Relaxed structures: amorphous Hf52La31Ti17 oxide

A learned potential made each cell by melting and quenching, and DFT then relaxed it at 0 K.

A cell of the glass, with its volume free (Hf18La12O66Ti6), relaxed in r2SCAN+rVV10:
102
Lattice="11.1046 0 0 0 11.1046 0 0 0 11.1046" pbc="T T T"
O 11.043 1.511 0.115
O 8.536 11.009 0.163
O 6.686 1.977 0.296
O 3.985 2.953 0.333
O 6.768 9.399 0.262
O 6.479 5.034 0.771
O 2.442 0.587 0.874
O 1.528 3.57 1.11
O 9.279 6.167 1.082
O 4.53 8.493 1.057
Hf 6.583 0.113 1.185
La 10.759 10.376 1.152
O 9.028 3.167 1.275
La 7.52 7.578 1.533
La 4.205 6.111 1.602
Hf 3.438 10.095 1.609
Hf 10.977 2.718 1.86
Hf 7.15 3.495 1.901
Hf 3.086 2.34 2.089
O 4.741 0.548 2.23
La 0.092 6.599 2.346
O 9.613 8.714 2.584
O 1.604 9.713 2.618
O 10.068 0.877 2.659
O 2.401 6.973 2.746
O 7.359 1.429 2.759
O 1.303 1.826 2.961
O 5.411 3.164 3.011
O 6.688 10.049 2.976
O 3.149 4.241 3.104
O 10.827 4.464 3.058
O 6.082 7.376 3.409
O 4.055 9.274 3.467
O 7.758 4.405 3.622
Ti 8.811 1.132 4.085
Hf 5.656 1.228 4.063
Hf 2.315 8.429 4.081
O 3.6 1.804 4.167
Ti 5.756 9.05 4.18
O 9.179 6.614 4.407
Ti 4.245 3.846 4.462
Hf 9.499 4.534 4.549
O 0.376 7.914 4.599
Hf 9.492 8.658 4.62
La 0.759 0.53 4.717
O 9.792 2.492 4.752
O 9.554 10.714 4.91
O 4.869 5.475 5.065
O 7.404 1.241 5.332
O 7.524 8.752 5.283
O 5.255 10.755 5.374
La 6.963 6.448 5.518
O 2.38 10.038 5.525
O 5.353 2.647 5.585
O 1.546 2.302 5.878
O 2.538 7.277 5.868
O 0.088 5.093 6.01
O 4.972 8.071 6.05
O 3.323 4.144 6.417
O 8.569 4.793 6.416
Ti 1.481 3.914 6.542
La 3.699 1.346 6.716
Hf 0.558 7.139 6.689
O 10.193 8.612 6.669
Hf 3.965 6.102 6.92
La 7.15 10.574 6.906
Hf 3.414 9.068 6.964
La 6.892 3.193 7.18
O 0.576 0.105 7.562
O 5.78 5.672 7.717
O 1.442 8.558 7.93
Hf 9.972 4.455 7.969
O 2.119 5.894 8.004
O 8.961 2.733 8.104
O 0.691 3.449 8.06
Ti 10.735 9.865 8.107
O 5.913 1.253 8.155
O 3.744 10.531 8.188
O 10.586 6.466 8.287
O 3.945 7.742 8.526
O 8.963 10.541 8.502
O 6.584 9.391 8.859
O 3.248 2.112 8.968
O 8.302 5.378 9.207
O 5.899 3.597 9.354
La 1.956 0.212 9.725
Hf 6.431 5.464 9.73
Hf 2.114 7.439 9.662
O 0.077 9.856 9.886
Hf 5.046 1.913 10.008
O 10.5 4.351 10.024
Ti 8.087 9.64 9.954
La 2.024 3.975 10.083
Hf 4.988 8.943 10.148
La 9.029 2.066 10.286
Hf 9.907 6.294 10.314
O 8.893 8.114 10.341
O 5.902 7.174 10.495
O 3.168 6.012 10.638
O 2.807 9.164 10.556
O 4.96 11.028 10.826
O 0.6 6.976 10.958

A cell of the glass, with its volume free (Hf18La10O63Ti6), relaxed in r2SCAN+rVV10:
97
Lattice="10.9664 0 0 0 10.9664 0 0 0 10.9664" pbc="T T T"
O 0.99 4.702 0.009
Hf 7.574 4.55 0.067
Ti 2.41 5.849 0.302
O 9.837 9.883 0.602
Ti 4.981 10.185 0.613
O 10.623 7.224 0.838
O 5.867 0.836 0.946
La 4.54 3.395 0.917
O 6.068 5.434 0.9
La 1.244 9.519 1.008
O 9.41 5.111 1.145
O 5.285 8.436 1.051
La 10.079 2.379 1.301
O 8.206 8.061 1.62
O 7.779 3.227 1.689
O 2.943 5.316 1.912
O 3.734 1.755 2.284
Ti 9.04 9.803 2.44
O 2.416 8.222 2.546
O 1.147 3.04 2.623
Hf 9.637 6.703 2.591
O 9.791 0.513 2.841
O 4.573 10.039 2.816
O 1.729 10.735 3.002
O 5.6 3.593 3.13
La 6.194 7.922 3.116
O 10.083 8.606 3.314
O 7.425 10.042 3.287
La 5.814 0.979 3.436
O 0.362 5.864 3.368
Hf 2.358 6.485 3.491
Hf 2.295 1.61 3.594
O 9.673 3.506 3.629
Hf 7.621 3.914 3.591
O 7.991 5.926 3.586
O 4.449 6.289 3.822
Ti 0.387 3.916 4.105
Hf 3.1 9.522 4.071
Hf 4.509 4.452 4.671
O 7.767 2.078 4.794
O 3.695 2.597 4.846
O 2.275 4.868 4.818
O 0.823 2.253 4.98
O 2.471 7.762 5.133
O 2.894 0.216 5.236
La 9.963 0.917 5.156
O 4.834 8.879 5.312
O 6.423 4.22 5.357
O 5.551 0.853 5.854
O 10.792 4.569 5.927
O 7.893 8.243 6.179
O 4.424 5.591 6.446
Hf 6.762 2.376 6.593
Hf 3.928 7.613 6.618
Hf 3.586 1.568 6.657
Hf 1.503 5.355 6.686
O 10.075 10.154 6.71
La 6.978 6.021 6.821
O 0.566 7.296 6.995
O 2.5 3.58 7.245
Hf 9.575 8.191 7.203
La 6.409 9.896 7.155
O 4.997 2.926 7.39
O 7.887 3.763 7.421
O 9.132 6.173 7.424
Hf 9.746 4.219 7.698
O 10.548 2.328 7.805
O 5.532 7.847 7.815
O 2.943 8.951 7.88
O 2.005 1.04 8.05
O 7.398 1.005 8.03
O 4.369 0.189 8.084
O 2.795 6.334 8.087
Hf 4.128 4.497 8.423
O 0.618 4.786 8.521
O 5.924 5.265 8.779
Hf 1.44 7.819 8.769
O 8.726 9.087 8.846
Ti 2.859 10.567 8.885
La 10.105 0.303 8.961
Hf 1.374 2.834 9.022
O 10.528 7.23 9.428
O 1.024 9.718 9.406
O 3.253 3.066 9.699
O 9.338 4.253 9.78
O 6.069 10.083 10.049
Hf 6.848 1.125 10.075
La 5.634 7.138 10.164
O 6.36 3.037 10.285
O 3.842 5.402 10.333
O 7.976 6.559 10.301
O 0.529 1.711 10.434
Ti 10.414 5.582 10.534
O 8.657 1.205 10.633
O 2.206 7.558 10.668
Hf 9.104 8.189 10.662
O 3.33 10.41 10.722

A cell of the glass, with its volume free (Hf18La10O63Ti6), relaxed in r2SCAN+rVV10:
97
Lattice="10.8738 0 0 0 10.8738 0 0 0 10.8738" pbc="T T T"
O 2.644 5.68 0.012
Hf 8.876 1.943 0.063
O 6.835 2.564 0.079
O 3.651 8.135 0.077
O 2.891 10.613 0.38
O 10.146 5.962 0.503
O 0.039 0.977 0.618
O 7.089 8.442 0.761
O 8.52 0.176 1.002
O 10.079 3.432 1.059
Hf 6.599 10.353 1.213
O 9.565 8.338 1.288
O 4.405 3.531 1.406
O 1.592 4.154 1.643
Hf 6.382 3.973 1.654
Hf 10.38 10.101 1.818
O 8.028 5.252 1.854
Hf 3.193 9.157 1.902
O 5.334 1.052 1.973
Hf 3.303 5.323 1.953
Hf 0.699 2.312 2.09
O 5.165 9.237 2.237
O 7.996 2.689 2.502
O 5.271 5.898 2.477
O 2.437 1.678 2.636
O 2.728 7.195 2.596
O 1.302 9.562 2.636
La 7.958 7.604 2.829
O 10.514 0.833 3.21
Hf 9.457 4.375 3.161
Hf 4.259 2.28 3.295
O 7.326 10.16 3.377
O 5.903 3.626 3.622
O 9.809 6.213 3.619
O 3.308 4.235 3.711
O 9.789 9.112 3.655
O 3.541 10.383 3.695
O 0.305 3.411 3.814
Ti 7.318 2.52 4.189
La 0.765 7.593 4.171
Hf 5.431 10.119 4.192
Ti 5.289 6.322 4.406
O 5.68 1.352 4.572
La 1.561 0.307 4.664
O 5.137 8.143 4.66
O 8.45 3.816 4.798
O 6.992 6.304 4.783
Hf 8.882 10.426 4.872
Hf 1.95 3.768 5.132
O 3.261 2.032 5.208
O 1.411 5.64 5.262
O 8.126 1.341 5.467
O 1.847 9.183 5.862
O 4.314 6.125 5.995
O 7.94 9.258 6.078
O 10.446 10.736 6.138
O 5.219 3.626 6.348
O 5.168 10.451 6.314
O 0.75 2.546 6.46
O 10.54 7.684 6.548
Hf 4.934 1.616 6.589
La 8.032 6.925 6.942
La 4.013 8.428 6.877
La 9.339 2.701 7.076
O 9.394 4.987 7.144
O 2.667 4.094 7.155
Ti 4.488 4.845 7.404
La 0.604 5.712 7.41
Hf 0.39 9.384 7.405
O 6.55 1.935 7.906
O 3.61 1.373 8.038
O 6.341 5.361 8.014
O 6.227 8.341 8.109
Hf 1.88 2.382 8.217
La 7.395 10.408 8.248
O 1.049 0.391 8.49
O 2.054 8.621 8.475
O 3.798 6.598 8.587
O 9.61 9.062 8.693
O 0.624 3.851 9.042
O 8.997 1.299 9.121
O 4.593 3.706 9.114
Hf 6.553 3.67 9.08
O 0.739 6.699 9.617
O 8.647 3.9 9.677
O 8.392 6.783 9.66
Ti 2.606 7.322 9.732
La 5.849 7.32 10.089
O 5.99 10.678 10.219
Ti 1.367 0.205 10.329
O 2.053 2.037 10.258
Hf 10.071 7.914 10.306
La 4.379 1.599 10.609
O 6.534 5.109 10.748
Hf 0.798 4.797 10.787
Ti 8.495 5.338 10.771
O 0.488 9.455 10.829

A cell of the glass, with its volume free (Hf18La12O66Ti6), relaxed in r2SCAN+rVV10:
102
Lattice="11.1112 0 0 0 11.1112 0 0 0 11.1112" pbc="T T T"
Hf 4.023 2.455 0.085
Hf 7.731 4.273 0.094
O 1.008 8.332 0.543
Hf 6.809 7.667 0.658
O 4.734 4.377 0.803
O 3.16 0.723 0.906
O 2.313 6.218 0.992
O 3.39 9.303 1.035
La 0.107 3.796 1.149
O 5.434 1.604 1.281
Hf 1.414 10.478 1.275
Hf 4.989 10.634 1.3
O 7.44 11.071 1.262
O 2.575 3.332 1.384
O 8.795 8.044 1.484
O 10.489 10.333 1.462
O 7.502 5.967 1.601
O 10.787 6.099 1.691
O 7.354 3.555 1.871
Ti 3.415 5.102 2.047
O 5.974 8.933 1.982
O 9.439 1.766 2.238
Hf 7.294 1.662 2.297
Ti 1.009 7.39 2.368
O 4.762 6.272 2.494
O 1.098 0.877 2.719
Hf 9.137 6.551 2.86
O 1.746 9.087 2.93
La 8.749 9.837 3.015
La 3.209 1.842 3.314
O 4.353 10.904 3.411
O 0.151 3.693 3.465
O 2.138 6.479 3.501
La 4.178 8.288 3.51
O 10.703 7.808 3.605
O 3.603 4.184 3.71
La 6.167 4.908 3.701
Hf 10.66 1.757 3.78
O 5.923 2.435 3.822
O 8.611 4.913 3.907
O 7.755 0.669 4.043
O 7.943 7.714 3.971
O 10.387 11.052 4.749
O 5.996 9.53 4.941
La 0.891 9.461 5.039
O 1.263 2.174 5.109
La 1.605 4.764 5.066
Ti 7.046 1.973 5.176
O 9.163 2.415 5.395
O 5.191 6.998 5.361
O 3.206 9.264 5.613
Hf 7.007 7.987 5.681
Hf 4.642 10.726 5.725
Hf 8.95 4.452 5.804
O 6.901 3.666 5.932
O 10.572 5.677 6.005
O 3.504 1.288 6.053
O 7.747 6.079 6.165
O 8.448 9.348 6.435
O 6.219 1.018 6.458
Ti 1.848 1.969 6.742
La 9.307 0.439 6.831
O 1.882 6.16 6.975
O 2.945 3.606 7.053
O 0.471 8.532 7.198
O 1.088 0.291 7.274
Ti 0.057 6.759 7.409
La 3.964 7.595 7.377
O 0.549 3.349 7.531
O 4.797 10.001 7.638
La 5.148 2.999 7.712
O 6.626 7.836 7.806
O 8.743 4.305 7.929
O 5.465 5.394 8.065
Hf 7.466 5.923 8.163
O 9.241 7.131 8.312
Hf 8.234 8.976 8.449
O 9.908 1.49 8.692
Hf 1.977 4.623 8.65
Hf 0.956 10.066 8.762
O 7.472 10.89 8.756
O 0.398 6.006 9.021
O 10.085 9.738 9.03
Ti 5.609 10.887 9.033
Hf 10.158 3.401 9.122
O 2.484 8.847 9.174
O 4.708 1.322 9.419
O 3.184 6.238 9.369
O 3.598 3.731 9.597
O 6.273 3.599 9.953
O 0.856 3.601 10.065
Hf 4.947 5.352 10.097
O 7.006 6.04 10.202
O 7.916 8.565 10.364
O 5.425 9.993 10.521
O 0.915 11.048 10.469
O 9.559 5.018 10.61
La 10.108 7.303 10.694
La 9.353 0.287 10.814
O 9.062 2.679 10.809
Hf 2.911 7.801 10.865
O 4.898 7.226 10.972
